Relaxed surfaces of VSiO3 (C2/c)

Miller indices refer to the conventional cell with roughly a = 9.5 Å, b = 9.0 Å, c = 5.0 Å, beta = 100.8°. A slab's termination, or an adsorbate's site, needn't be the most stable one. Unless it was free, the lattice is the bulk crystal's, which may come from another functional.

A (110) slab (24 O, 8 Si and 8 V atoms), relaxed in r2SCAN+U:
40
Lattice="4.9734 0 0 0.8543 6.5103 0 0 0 27.1179" pbc="T T F"
O 3.494 1.062 7.266
V 3.799 5.775 7.786
O 3.045 3.706 7.925
Si 3.598 2.246 8.312
O 2.035 6.313 8.63
O 5.202 2.373 8.856
V 1.34 4.384 8.943
Si 1.126 1.127 9.555
O 4.531 5.285 9.631
O 2.68 1.772 9.681
O 2.309 4.44 10.932
O 0.51 0.859 10.997
Si 3.887 4.995 11.052
O 4.796 3.73 11.667
V 3.726 1.696 11.754
O 3.87 6.211 12.119
Si 1.388 3.895 12.232
O 1.993 2.499 12.66
V 1.243 0.575 12.94
O 1.374 5.065 13.352
O 4.453 1.445 13.766
V 4.584 5.935 14.177
O 3.834 4.011 14.458
Si 4.439 2.615 14.885
O 1.957 0.299 14.998
V 2.101 4.814 15.364
O 1.032 2.78 15.45
Si 1.94 1.516 16.065
O 5.317 5.651 16.12
O 3.518 2.07 16.186
O 3.147 4.739 17.436
O 1.296 1.225 17.487
Si 4.701 5.383 17.562
V 4.487 2.126 18.174
O 0.625 4.137 18.262
O 3.793 0.196 18.488
Si 2.229 4.264 18.805
O 2.782 2.804 19.193
V 2.028 0.735 19.332
O 2.333 5.448 19.852

A (22-1) slab (48 O, 16 Si and 16 V atoms), relaxed in r2SCAN+U:
80
Lattice="6.5661 0 0 -0.875 11.1487 0 0 0 25.531" pbc="T T F"
O 2.229 6.115 7.338
O 1.166 8.575 7.508
Si 2.902 4.655 7.728
O 3.681 10.002 7.703
V 1.795 10.297 8.004
O -0.224 10.918 8.008
O 5.674 2.381 8.246
O 3.173 1.154 8.289
V 1.139 1.763 8.338
Si 1.482 7.215 8.271
O 4.304 5.031 8.45
O 1.797 3.802 8.628
Si 4.982 10.251 8.646
V -0.331 4.354 8.662
O 0.239 6.432 8.996
Si 4.514 1.619 9.062
V 4.739 7.015 9.1
O 2.622 7.67 9.44
O 5.383 8.932 9.472
O 5.22 0.267 9.741
O 1.64 10.069 10.154
O 1.335 1.347 10.327
O 4.107 2.598 10.386
V 1.962 3.293 10.725
O -0.124 3.854 10.717
Si 2.281 8.621 10.756
Si 1.746 0.053 11.139
O 2.525 5.281 11.105
V 0.506 5.849 11.129
O 4.976 6.422 11.108
Si 5.246 3.083 11.518
V 5.584 8.443 11.495
O 1.106 7.851 11.564
O 3.579 9.012 11.568
Si 3.821 5.643 11.941
O -0.306 10.423 11.928
V 4.195 11.012 11.908
O 2.887 0.568 12.255
O 5.69 1.827 12.374
O 4.482 4.209 12.499
O 1.856 2.936 13.032
O 0.647 5.316 13.156
O 3.451 6.576 13.276
Si 2.517 1.502 13.591
V 1.266 7.281 13.623
O 5.768 7.87 13.604
Si 1.092 4.061 14.013
O 1.883 9.28 13.962
V -0.122 9.85 14.037
O 4.355 10.441 13.966
O 1.362 0.723 14.424
V 5.833 1.295 14.402
O 3.813 1.863 14.426
Si 4.592 7.091 14.393
O -0.103 3.29 14.814
V 4.377 3.851 14.807
Si 3.181 9.672 14.775
O 2.231 4.548 15.144
O 5.003 5.798 15.205
O 3.822 8.224 15.377
O 1.118 6.879 15.79
O 0.08 9.362 16.06
O 2.841 10.623 16.091
V 1.599 0.131 16.432
O 6.099 0.713 16.534
Si 1.824 5.526 16.469
V 0.102 2.792 16.87
O 4.541 3.343 16.903
Si 0.482 8.043 16.886
O 2.034 2.113 17.082
V 5.198 5.381 17.194
O 3.164 5.992 17.242
O 0.663 4.764 17.284
Si 3.981 11.079 17.259
O 5.688 7.375 17.523
V 3.669 7.997 17.528
Si 3.436 2.49 17.805
O 1.783 8.292 17.828
O 4.299 9.718 18.022
O 4.11 1.03 18.192

A (010) slab (36 O, 12 Si and 12 V atoms), relaxed in r2SCAN+U:
60
Lattice="4.9734 0 0 1.7086 9.424 0 0 0 27.7154" pbc="T T F"
O 4.597 1.256 7.302
O 4.572 8.168 7.302
V 1.243 0 7.504
Si 3.893 1.921 8.54
Si 5.276 7.503 8.54
O 3.782 3.519 8.61
O 5.387 5.905 8.61
V 2.098 4.712 8.689
O 2.282 1.398 8.814
O 1.913 8.026 8.814
O 4.772 1.382 9.899
O 4.397 8.042 9.899
Si 1.372 1.868 10.161
O 1.364 3.498 10.203
V 4.584 4.712 10.191
O 2.831 5.926 10.203
Si 2.824 7.556 10.161
V 3.73 0 11.398
O 1.986 1.17 11.439
O 2.209 8.254 11.439
O 3.845 3.544 11.78
V 2.098 4.712 11.844
O 5.324 5.881 11.78
V 1.243 0 13.012
O 4.455 1.2 13.028
O 4.713 8.224 13.028
Si 4.449 2.821 13.051
Si 4.72 6.603 13.051
O 1.048 3.321 13.345
O 3.147 6.103 13.345
O 3.535 3.321 14.371
O 5.634 6.103 14.371
V 3.73 0 14.703
O 1.969 1.2 14.687
Si 1.962 2.821 14.664
Si 2.233 6.603 14.664
O 2.227 8.224 14.687
O 1.358 3.544 15.936
V 4.584 4.712 15.871
O 2.837 5.88 15.936
V 1.243 0 16.317
O 4.473 1.17 16.276
O 4.696 8.254 16.276
O 3.851 3.498 17.512
V 2.098 4.712 17.524
O 5.318 5.926 17.512
Si 3.858 1.868 17.554
Si 5.311 7.556 17.554
O 2.285 1.382 17.816
O 1.91 8.042 17.816
O 4.769 1.397 18.901
O 4.4 8.027 18.901
V 4.584 4.712 19.026
O 1.295 3.519 19.106
O 2.9 5.905 19.106
Si 1.406 1.921 19.175
Si 2.789 7.503 19.175
V 3.73 0 20.211
O 2.11 1.255 20.413
O 2.085 8.169 20.413

A (130) slab (48 O, 16 Si and 16 V atoms), relaxed in r2SCAN+U:
80
Lattice="4.9734 0 0 -2.4106 14.8327 0 0 0 27.8098" pbc="T T F"
O 2.896 0.793 7.298
O 1.114 12.998 7.842
V 1.223 1.829 7.852
O -0.354 3.165 8.037
Si 1.128 14.543 8.241
O 0.181 0.077 8.682
V 0.528 11.651 9.047
Si 3.89 3.417 9.402
O 2.278 2.843 9.511
O -1.253 12.491 9.545
O 0.248 14.674 9.72
Si -1.316 14.083 9.835
O 3.778 4.926 9.96
O -0.257 9.835 10.073
V 2.1 6.029 10.386
O -0.21 2.501 10.547
O 0.411 7.232 10.641
V 3.026 10.948 10.679
Si 1.366 2.881 10.929
O 1.235 12.003 10.927
Si 0.362 8.766 11.084
O -1.935 14.436 11.258
V 3.711 0.724 11.533
O 1.356 4.431 11.467
O 1.952 9.164 11.515
V -0.385 5.599 11.813
O 1.978 1.844 11.953
O 2.837 6.751 12.207
Si 0.609 12.375 12.336
O -0.557 8.88 12.507
O -0.963 11.81 12.464
Si 2.848 8.316 12.661
O 0.595 13.93 12.764
O 3.831 4.017 12.959
V 1.237 0.247 13.09
O 4.447 1.392 13.449
V 2.083 5.098 13.397
O 1.524 11.503 13.442
O 0.326 6.224 13.72
Si 4.441 2.932 13.934
Si -1.878 11.9 13.875
O 2.237 8.608 14.09
O 1.039 3.329 14.367
V 0.48 9.734 14.412
O -1.884 13.44 14.36
V 1.326 14.585 14.72
O -1.268 10.815 14.85
O 1.968 0.902 15.045
Si -0.285 6.516 15.148
O 3.526 3.023 15.345
O 3.12 5.952 15.302
Si 1.954 2.457 15.473
O -0.274 8.081 15.603
O 0.585 12.989 15.856
V 2.949 9.233 15.996
O 0.611 5.668 16.294
O 1.207 10.401 16.342
V -1.148 14.109 16.277
O 4.498 0.396 16.551
Si 2.201 6.066 16.725
O 1.329 2.829 16.883
Si 1.197 11.951 16.88
V -0.463 3.884 17.13
O 2.152 7.6 17.168
O 2.773 12.331 17.262
V 0.463 8.803 17.423
O 2.82 4.997 17.737
O -1.215 9.906 17.849
Si 3.879 0.749 17.974
O 2.315 0.158 18.089
O 3.816 2.341 18.264
O 0.285 11.989 18.298
Si -1.327 11.415 18.407
V 2.035 3.181 18.762
O 2.382 14.755 19.127
Si 1.435 0.289 19.568
O 2.917 11.667 19.772
O 1.449 1.834 19.967
V 1.34 13.004 19.957
O -0.333 14.039 20.511
